Relaxed structures from a DFT study of F on O's site in amorphous In-Ga-Zn oxide (In:Ga:Zn = 2:3:1)

They can include metastable forms and reference structures, such as a clean host or a free molecule. Learned potentials proposed many of the starting structures, and made any amorphous part.

A periodic cell (FGa36In24O101Zn12, charge +1), relaxed in r2SCAN:
174
Lattice="12.9499 0 0 0 12.9499 0 0 0 12.9499" pbc="T T T"
O 11.771 9.61 0.011
In 11.697 3.165 0.146
O 7.893 6.289 0.19
O 0.213 6.902 0.171
Ga 0.39 12.797 0.276
Zn 10.02 10.328 0.436
O 0.296 1.772 0.537
O 6.314 8.752 0.609
O 5.009 0.729 0.702
Zn 9.525 5.457 0.836
O 6.749 11.37 0.891
O 1.566 11.535 1.153
In 6.521 5.098 1.295
O 10.058 1.909 1.41
O 3.086 5.519 1.449
O 2.671 2.431 1.545
O 9.521 11.94 1.478
In 3.026 0.16 1.594
In 12.202 8.323 1.605
O 5.434 3.339 1.706
O 12.588 4.185 1.737
O 12.156 12.459 1.708
Ga 7.813 12.457 1.845
In 1.059 5.71 1.89
O 1.874 8.374 1.873
O 10.354 6.748 1.966
In 3.906 7.682 2.1
Ga 6.593 9.847 2.096
O 10.182 9.48 2.247
O 8.273 4.264 2.319
Ga 10.957 0.649 2.437
O 7.385 1.148 2.424
Ga 8.659 2.439 2.412
Zn 5.489 1.387 2.617
In 0.795 2.463 2.621
O 5.627 6.468 2.586
In 3.676 3.939 2.795
O 4.919 9.551 2.814
O 7.685 8.496 3.021
Ga 9.458 7.994 3.055
In 0.599 11.588 3.092
O 1.626 0.549 3.249
O 0.003 6.917 3.159
O 12.821 9.572 3.245
Ga 9.58 11.008 3.239
O 4.296 12.568 3.155
O 7.622 11.22 3.336
O 11.977 1.874 3.462
O 1.644 4.198 3.636
Zn 11.399 5.925 3.566
Ga 1.568 8.689 3.769
Ga 4.078 10.846 3.821
Ga 6.634 7.247 3.897
O 10.199 12.686 3.89
O 4.437 2.174 4.058
O 3.096 7.643 4.081
Ga 8.416 4.468 4.221
O 2.268 10.556 4.159
O 9.172 2.48 4.26
O 8.082 6.262 4.533
Zn 3.089 0.851 4.575
O 4.446 4.801 4.63
O 10.572 7.573 4.555
O 10.216 4.868 4.669
O 9.982 10.186 4.811
In 11.205 3.02 4.965
O 7.065 3.547 5.131
In 11.824 9.277 5.154
O 12.574 11.561 5.154
Zn 6.881 11.742 5.157
Ga 5.211 3.291 5.322
O 5.764 7.755 5.403
O 5.011 11.096 5.383
Ga 1.439 4.358 5.514
In 3.967 6.557 5.625
O 0.839 8.774 5.643
Ga 11.032 12.583 5.555
Ga 8.06 2.033 5.742
O 6.942 0.616 5.82
Ga 9.485 6.715 5.82
O 12.563 4.316 5.974
O 2.368 2.914 6.058
O 2.37 0.173 6.187
O 11.242 1.353 6.174
O 1.951 6.021 6.153
In 1.383 11.308 6.298
O 8.66 8.288 6.411
Ga 9.379 10.085 6.554
O 7.547 10.509 6.584
Ga 6.846 8.535 6.702
Ga 1.082 7.471 6.912
O 10.107 11.842 6.979
O 5.278 2.772 7.075
Ga 4.411 10.787 7.073
Ga 1.945 1.653 7.275
O 8.886 2.522 7.331
O 11.117 9.425 7.256
O 2.746 10.243 7.402
Zn 5.877 0.886 7.485
O 9.782 6.017 7.472
O 12.31 7 7.469
O 4.45 5.982 7.618
Ga 12.198 5.132 7.654
O 5.489 9.381 7.738
In 10.958 1.887 8.142
O 5.201 12.116 8.137
Ga 5.007 4.245 8.207
O 6.979 7.3 8.189
O 0.512 11.678 8.217
O 0.334 1.772 8.283
Zn 6.751 10.892 8.343
O 2.076 7.791 8.421
In 11.486 11.189 8.49
O 0.806 4.865 8.614
O 11.306 3.873 8.72
Ga 8.708 6.958 8.663
O 2.938 1.122 8.779
Ga 7.835 2.756 8.874
Ga 11.533 8.049 8.878
O 7.141 1.044 9.038
O 3.421 3.898 9.042
In 2.569 5.834 9.087
In 5.101 7.732 9.064
O 6.586 4.116 9.163
O 11.167 0.222 9.308
O 9.678 8.473 9.282
In 2.087 9.74 9.421
O 12.58 9.445 9.606
O 8.082 11.055 9.644
In 1.063 0.21 9.674
Zn 0.291 3.366 9.7
Zn 4.289 12.743 9.875
Ga 3.206 2.465 10.126
O 4.006 9.133 10.125
O 9.123 2.963 10.152
O 8.649 5.933 10.208
O 11.646 6.647 10.226
O 2.576 11.735 10.219
O 4.549 6.08 10.273
Ga 7.528 12.736 10.341
In 10.367 4.767 10.451
Ga 9.185 9.821 10.453
In 6.661 5.607 10.739
O 10.673 10.938 10.69
O 4.684 1.617 10.796
O 1.387 2.133 10.773
O 6.524 7.824 11.018
O 5.923 12.137 11.009
O 1.848 6.164 11.078
Ga 10.787 12.882 11.081
O 12.372 4.33 11.397
Ga 0.045 6.103 11.396
Ga 12.484 10.18 11.381
O 8.882 0.285 11.465
O 1.371 9.659 11.583
O 12.692 12.2 11.552
O 10.99 1.637 11.808
Ga 9.187 2.177 11.835
O 3.205 3.497 12.015
In 4.904 9.059 11.969
In 3.587 5.607 12.185
O 8.882 9.271 12.172
Zn 2.446 11.267 12.152
O 5.659 4.728 12.351
O 9.839 4.059 12.52
Ga 7.621 7.99 12.523
O 2.293 0.408 12.566
Ga 1.946 2.251 12.636
F 7.473 2.422 12.612
In 5.154 2.594 12.587
Zn 1.78 8.254 12.836
Ga 5.451 12.111 12.759
O 3.693 7.638 12.901
O 4.173 10.817 12.854

A periodic cell (FGa36In24O101Zn12, charge +1), relaxed in HSE06:
174
Lattice="12.9499 0 0 0 12.9499 0 0 0 12.9499" pbc="T T T"
O 11.782 9.595 0.008
In 11.706 3.155 0.124
O 7.877 6.285 0.203
O 0.222 6.904 0.17
Ga 0.379 12.79 0.284
Zn 10.021 10.293 0.439
O 0.298 1.76 0.526
O 6.329 8.771 0.592
O 4.989 0.73 0.699
Zn 9.507 5.451 0.834
O 6.724 11.383 0.924
O 1.562 11.543 1.161
In 6.508 5.095 1.295
O 10.065 1.904 1.433
O 2.666 2.422 1.546
O 3.071 5.514 1.455
O 9.511 11.908 1.478
In 3.011 0.165 1.598
In 12.216 8.329 1.612
O 5.413 3.349 1.693
O 12.63 4.162 1.685
O 12.164 12.468 1.732
In 1.05 5.703 1.875
O 1.884 8.38 1.886
Ga 7.82 12.446 1.863
O 10.337 6.741 1.968
In 3.895 7.672 2.116
Ga 6.587 9.843 2.095
O 8.252 4.247 2.321
O 10.2 9.468 2.256
O 7.384 1.143 2.413
Ga 8.66 2.428 2.42
Ga 10.982 0.671 2.461
Zn 5.485 1.39 2.602
In 0.796 2.465 2.604
O 5.632 6.478 2.574
In 3.662 3.933 2.792
O 4.915 9.55 2.811
O 7.685 8.495 3.015
O 12.94 6.907 3.125
Ga 9.457 7.992 3.051
In 0.607 11.584 3.097
O 1.616 0.553 3.243
Ga 9.595 11.008 3.233
O 4.273 12.565 3.151
O 12.831 9.572 3.253
O 7.637 11.217 3.349
O 11.989 1.906 3.469
O 1.639 4.186 3.632
Zn 11.378 5.947 3.569
Ga 1.581 8.703 3.781
Ga 4.076 10.845 3.819
Ga 6.639 7.246 3.891
O 10.218 12.686 3.887
O 4.441 2.18 4.05
O 3.103 7.646 4.092
Ga 8.422 4.466 4.215
O 2.269 10.557 4.165
O 9.171 2.475 4.265
O 8.087 6.259 4.519
Zn 3.083 0.855 4.563
O 4.444 4.799 4.615
O 10.562 7.579 4.56
O 10.22 4.85 4.654
O 10.011 10.204 4.811
In 11.203 3.022 4.973
O 7.072 3.551 5.128
In 11.831 9.277 5.157
O 12.59 11.566 5.161
Zn 6.88 11.745 5.166
Ga 5.219 3.297 5.307
O 5.77 7.736 5.401
O 5.002 11.096 5.383
Ga 1.438 4.36 5.505
In 3.97 6.545 5.619
O 0.827 8.743 5.636
Ga 11.04 12.579 5.556
Ga 8.061 2.042 5.747
O 6.95 0.625 5.824
Ga 9.46 6.736 5.819
O 12.567 4.311 5.978
O 2.362 2.928 6.067
O 1.955 6.018 6.148
O 2.36 0.193 6.184
O 11.237 1.355 6.173
In 1.374 11.347 6.322
O 8.641 8.31 6.375
Ga 9.382 10.088 6.542
O 7.55 10.514 6.594
Ga 6.836 8.544 6.695
Ga 1.082 7.461 6.916
O 10.12 11.835 6.976
O 5.279 2.789 7.061
Ga 4.404 10.789 7.073
Ga 1.942 1.668 7.275
O 8.886 2.517 7.338
O 11.114 9.426 7.256
O 2.729 10.274 7.417
Zn 5.888 0.891 7.484
O 9.746 6.036 7.462
O 12.318 6.985 7.496
O 4.455 5.987 7.614
Ga 12.229 5.117 7.66
O 5.474 9.379 7.729
In 10.97 1.888 8.134
O 5.198 12.116 8.134
Ga 5.009 4.251 8.198
O 6.984 7.335 8.195
O 0.484 11.715 8.214
O 0.336 1.774 8.291
Zn 6.745 10.888 8.343
O 2.077 7.786 8.423
In 11.48 11.189 8.491
O 0.826 4.857 8.624
O 11.305 3.875 8.713
Ga 8.701 6.957 8.677
O 2.937 1.134 8.775
Ga 7.838 2.763 8.876
Ga 11.536 8.046 8.891
O 7.139 1.054 9.045
O 3.437 3.91 9.055
In 2.576 5.836 9.099
In 5.111 7.726 9.062
O 6.585 4.123 9.157
O 11.14 0.228 9.296
O 9.682 8.466 9.288
In 2.115 9.724 9.434
O 12.579 9.448 9.607
In 1.087 0.212 9.659
Zn 0.292 3.362 9.71
O 8.058 11.045 9.665
Zn 4.298 12.747 9.88
Ga 3.207 2.472 10.123
O 4.021 9.112 10.13
O 9.119 2.982 10.155
O 8.639 5.92 10.209
O 11.645 6.644 10.241
O 2.573 11.731 10.204
O 4.546 6.087 10.274
Ga 7.529 12.741 10.341
In 10.367 4.769 10.447
Ga 9.188 9.822 10.449
In 6.65 5.595 10.739
O 10.672 10.94 10.674
O 4.672 1.628 10.806
O 1.402 2.121 10.77
O 6.515 7.798 11.028
O 5.93 12.169 11.027
O 1.85 6.149 11.082
Ga 10.787 12.886 11.067
O 8.889 0.293 11.447
O 12.371 4.327 11.386
Ga 0.047 6.098 11.401
Ga 12.49 10.181 11.38
O 1.378 9.658 11.578
O 12.681 12.192 11.564
O 10.984 1.634 11.81
Ga 9.189 2.181 11.824
O 3.198 3.497 12.029
In 4.901 9.034 11.978
Zn 2.447 11.272 12.147
In 3.584 5.602 12.187
O 8.887 9.251 12.159
O 5.654 4.726 12.35
O 9.861 4.059 12.517
Ga 7.62 7.98 12.518
O 2.291 0.396 12.573
Ga 1.95 2.235 12.633
F 7.482 2.426 12.6
In 5.137 2.596 12.59
Zn 1.785 8.254 12.847
O 4.181 10.806 12.82
Ga 5.447 12.11 12.769
O 3.698 7.623 12.917

A periodic cell (FGa36In24O101Zn12, charge -1), relaxed in r2SCAN:
174
Lattice="12.9499 0 0 0 12.9499 0 0 0 12.9499" pbc="T T T"
O 7.897 6.362 0.149
In 11.655 3.175 0.184
O 0.226 6.905 0.187
Zn 9.976 10.377 0.449
Ga 0.294 12.836 0.375
O 0.294 1.806 0.55
O 6.315 8.833 0.606
O 5.033 0.781 0.708
Zn 9.578 5.661 0.839
O 6.716 11.425 0.957
O 1.478 11.559 1.178
Ga 8.603 2.494 1.299
In 6.557 5.13 1.258
O 3.114 5.558 1.443
O 2.667 2.471 1.532
O 9.49 11.979 1.492
In 3.037 0.182 1.593
O 5.44 3.373 1.624
In 12.194 8.348 1.599
O 10.375 2.259 1.773
O 12.634 4.212 1.77
In 1.092 5.725 1.895
O 1.906 8.42 1.868
Ga 7.798 12.523 1.9
O 12.104 12.601 1.875
O 10.427 6.899 1.983
O 8.315 4.239 2.136
In 3.929 7.71 2.103
Ga 6.615 9.873 2.14
O 10.191 9.57 2.255
O 7.538 1.284 2.359
Zn 5.637 1.536 2.549
O 5.644 6.482 2.542
In 0.807 2.5 2.646
Ga 11.014 0.869 2.727
In 3.694 3.948 2.764
O 4.93 9.555 2.824
O 7.703 8.479 3.044
Ga 9.508 8.11 3.126
In 0.58 11.628 3.132
O 4.298 12.535 3.14
O 1.668 0.564 3.229
O 0.078 6.966 3.176
Ga 9.62 11.1 3.25
O 12.811 9.594 3.253
O 7.631 11.251 3.368
Zn 11.467 5.936 3.52
O 1.684 4.244 3.645
O 12.204 1.841 3.816
Ga 1.537 8.657 3.759
Ga 4.058 10.834 3.816
Ga 6.714 7.13 3.874
O 4.477 2.165 3.989
Ga 8.527 4.205 4.026
O 10.2 12.731 4.006
O 3.105 7.659 4.083
O 2.249 10.557 4.179
O 8.11 6.067 4.435
Zn 3.178 0.796 4.513
O 9.292 2.492 4.511
O 4.471 4.799 4.593
O 10.291 4.891 4.594
O 10.614 7.57 4.567
O 9.936 10.133 4.782
O 7.05 3.465 5.012
In 11.218 3.035 5.156
In 11.824 9.294 5.172
O 12.531 11.575 5.198
Zn 6.883 11.721 5.178
Ga 5.232 3.276 5.278
O 5.814 7.665 5.361
O 5.001 11.077 5.38
Ga 1.458 4.382 5.518
In 3.986 6.541 5.602
O 0.837 8.771 5.647
Ga 9.507 6.537 5.704
Ga 11.02 12.641 5.681
Ga 8.047 2.034 5.789
O 6.954 0.572 5.869
O 2.449 2.975 6.045
O 12.599 4.371 6.028
O 2.385 0.18 6.117
O 1.972 6.044 6.158
In 1.387 11.32 6.272
O 11.168 1.361 6.413
O 8.681 8.147 6.377
Ga 9.378 9.995 6.54
O 7.544 10.395 6.558
Ga 6.866 8.446 6.671
Ga 1.106 7.485 6.928
O 5.279 2.756 7.043
O 10.042 11.795 7.017
Ga 4.388 10.739 7.057
Ga 1.99 1.673 7.203
O 11.108 9.419 7.258
O 9.856 5.936 7.405
O 2.716 10.251 7.414
Zn 5.845 0.846 7.483
O 8.711 2.524 7.468
O 12.344 7.028 7.519
O 4.461 5.957 7.599
Ga 12.18 5.162 7.693
O 5.456 9.302 7.666
O 5.186 12.044 8.138
O 0.426 1.826 8.217
Ga 4.985 4.22 8.17
O 6.995 7.281 8.204
O 0.469 11.665 8.159
In 10.632 1.929 8.338
Zn 6.726 10.811 8.293
O 2.126 7.796 8.425
In 11.457 11.188 8.493
Ga 8.751 6.889 8.568
O 2.981 1.079 8.683
O 0.798 4.905 8.654
O 11.314 3.877 8.757
Ga 11.569 8.028 8.936
O 3.415 3.881 9.043
O 7.066 0.952 9.056
Ga 7.71 2.693 9.063
In 2.579 5.829 9.104
In 5.097 7.75 9.071
O 6.512 4.095 9.207
O 9.701 8.4 9.274
O 11.316 0.268 9.372
In 2.062 9.736 9.44
In 1.009 0.238 9.55
Zn 0.29 3.333 9.648
O 12.631 9.425 9.622
O 8.029 10.955 9.611
Zn 4.236 12.676 9.867
Ga 3.151 2.399 10.05
O 8.64 5.843 10.103
O 4.022 9.202 10.112
O 9.217 2.795 10.15
O 2.474 11.747 10.204
O 4.529 6.112 10.255
O 11.664 6.627 10.272
Ga 7.463 12.626 10.331
Ga 9.193 9.778 10.412
In 10.388 4.745 10.497
O 10.68 10.902 10.585
O 1.377 2.076 10.742
In 6.661 5.636 10.72
O 4.49 1.473 10.837
O 6.5 7.863 11.007
O 5.879 12.031 11.037
O 1.866 6.232 11.094
Ga 10.808 12.872 11.119
O 8.873 0.124 11.39
O 12.487 4.261 11.402
Ga 0.07 6.049 11.425
Ga 12.479 10.181 11.402
F 6.973 2.368 11.505
O 1.366 9.676 11.618
O 12.598 12.161 11.683
O 10.881 1.583 11.942
Ga 8.991 2 11.901
O 3.169 3.528 11.987
In 4.885 9.142 11.974
In 3.595 5.636 12.19
O 8.878 9.308 12.15
Zn 2.375 11.335 12.167
O 5.642 4.795 12.337
In 5.095 2.613 12.495
O 10.011 4.361 12.532
Ga 7.593 8.054 12.509
O 2.271 0.412 12.606
Ga 1.927 2.253 12.61
Zn 1.79 8.251 12.838
Ga 5.429 12.139 12.796
O 3.717 7.678 12.896
O 11.709 9.598 12.945
O 4.111 10.875 12.887

A periodic cell (FGa36In24O101Zn12, charge -1), relaxed in HSE06:
174
Lattice="12.9499 0 0 0 12.9499 0 0 0 12.9499" pbc="T T T"
In 11.667 3.159 0.165
O 7.89 6.372 0.181
O 0.235 6.9 0.191
Zn 9.978 10.349 0.449
Ga 0.279 12.819 0.386
O 0.303 1.778 0.533
O 6.326 8.852 0.59
O 5.018 0.78 0.71
Zn 9.572 5.668 0.843
O 6.695 11.434 0.982
O 1.472 11.564 1.185
Ga 8.618 2.499 1.292
In 6.549 5.135 1.262
O 2.666 2.453 1.536
O 3.098 5.55 1.452
O 9.481 11.96 1.486
In 3.023 0.183 1.599
O 5.423 3.389 1.613
In 12.191 8.341 1.606
O 12.688 4.174 1.711
O 10.388 2.248 1.759
In 1.082 5.71 1.886
O 1.916 8.426 1.884
Ga 7.801 12.518 1.904
O 12.108 12.596 1.895
O 10.427 6.911 1.991
O 8.302 4.233 2.136
In 3.916 7.696 2.12
Ga 6.603 9.873 2.137
O 7.54 1.284 2.326
O 10.194 9.571 2.262
Zn 5.643 1.561 2.524
O 5.647 6.492 2.537
In 0.809 2.491 2.627
Ga 11.029 0.878 2.733
In 3.679 3.938 2.76
O 4.922 9.548 2.822
O 7.699 8.488 3.042
Ga 9.503 8.12 3.128
In 0.585 11.616 3.133
O 4.262 12.514 3.137
O 1.653 0.56 3.225
O 0.077 6.954 3.154
Ga 9.625 11.109 3.244
O 12.81 9.586 3.255
O 7.637 11.259 3.373
O 1.678 4.228 3.638
Zn 11.45 5.982 3.557
O 12.204 1.874 3.805
Ga 1.534 8.651 3.768
Ga 4.045 10.819 3.821
Ga 6.713 7.14 3.872
O 4.484 2.163 3.981
Ga 8.53 4.213 4.024
O 10.211 12.738 4.002
O 3.105 7.656 4.095
O 2.238 10.548 4.195
O 8.11 6.074 4.421
Zn 3.175 0.787 4.496
O 9.291 2.507 4.52
O 4.46 4.792 4.581
O 10.29 4.894 4.599
O 10.598 7.586 4.577
O 9.957 10.156 4.778
O 7.052 3.474 5.01
In 11.216 3.043 5.15
In 11.825 9.308 5.176
O 12.544 11.579 5.201
Zn 6.873 11.73 5.183
Ga 5.235 3.278 5.265
O 5.812 7.651 5.364
O 4.987 11.074 5.383
Ga 1.463 4.381 5.505
In 3.986 6.527 5.598
O 0.813 8.733 5.64
Ga 9.473 6.561 5.712
Ga 11.025 12.646 5.677
Ga 8.046 2.05 5.793
O 6.961 0.586 5.872
O 12.607 4.359 6.028
O 2.376 0.195 6.112
O 2.453 2.989 6.05
O 1.972 6.039 6.153
O 8.654 8.181 6.324
In 1.384 11.349 6.286
O 11.17 1.372 6.403
Ga 9.375 10.004 6.522
O 7.543 10.412 6.566
Ga 6.854 8.462 6.665
Ga 1.095 7.469 6.931
O 5.284 2.775 7.032
O 10.056 11.794 7.007
Ga 4.382 10.74 7.062
Ga 1.996 1.688 7.195
O 11.099 9.423 7.253
O 9.788 5.955 7.402
O 2.703 10.271 7.423
Zn 5.86 0.854 7.486
O 8.714 2.516 7.475
O 12.341 6.999 7.546
O 4.466 5.963 7.593
Ga 12.233 5.131 7.703
O 5.446 9.306 7.667
O 5.186 12.047 8.135
O 0.441 1.821 8.221
Ga 4.991 4.229 8.162
O 7.001 7.322 8.21
O 0.448 11.685 8.154
In 10.634 1.935 8.323
Zn 6.724 10.815 8.295
O 2.11 7.786 8.428
In 11.451 11.188 8.487
Ga 8.735 6.884 8.598
O 2.992 1.091 8.67
O 0.833 4.881 8.662
O 11.311 3.882 8.752
Ga 11.572 8.012 8.957
O 7.068 0.967 9.069
Ga 7.716 2.705 9.065
O 3.44 3.892 9.061
In 2.591 5.833 9.118
In 5.111 7.749 9.075
O 6.519 4.109 9.195
O 9.707 8.389 9.283
O 11.282 0.273 9.351
In 2.077 9.716 9.448
In 1.058 0.237 9.515
O 12.635 9.414 9.625
O 8.016 10.951 9.627
Zn 0.296 3.319 9.666
Zn 4.253 12.677 9.878
Ga 3.163 2.402 10.042
O 8.625 5.837 10.127
O 4.025 9.175 10.12
O 9.212 2.817 10.155
O 2.478 11.737 10.184
O 4.527 6.121 10.254
O 11.669 6.612 10.289
Ga 7.472 12.634 10.335
Ga 9.198 9.78 10.404
In 10.388 4.749 10.498
O 10.684 10.899 10.561
O 1.402 2.053 10.735
In 6.644 5.622 10.726
O 4.485 1.479 10.843
O 6.491 7.838 11.019
O 1.871 6.21 11.1
O 5.893 12.061 11.052
Ga 10.816 12.88 11.1
O 8.887 0.134 11.379
O 12.501 4.247 11.39
Ga 0.076 6.033 11.437
Ga 12.479 10.174 11.401
F 6.959 2.407 11.53
O 1.368 9.675 11.615
O 12.572 12.143 11.705
O 10.892 1.59 11.919
Ga 9.006 2.004 11.893
O 3.168 3.521 12.007
In 4.876 9.112 11.984
O 8.879 9.295 12.135
In 3.59 5.628 12.198
Zn 2.377 11.337 12.158
O 5.63 4.811 12.345
In 5.082 2.612 12.5
O 10.063 4.392 12.533
Ga 7.593 8.048 12.505
O 2.288 0.393 12.61
Ga 1.936 2.225 12.604
Ga 5.423 12.137 12.803
O 3.715 7.662 12.914
Zn 1.789 8.255 12.856
O 11.715 9.571 12.941
O 4.12 10.861 12.852
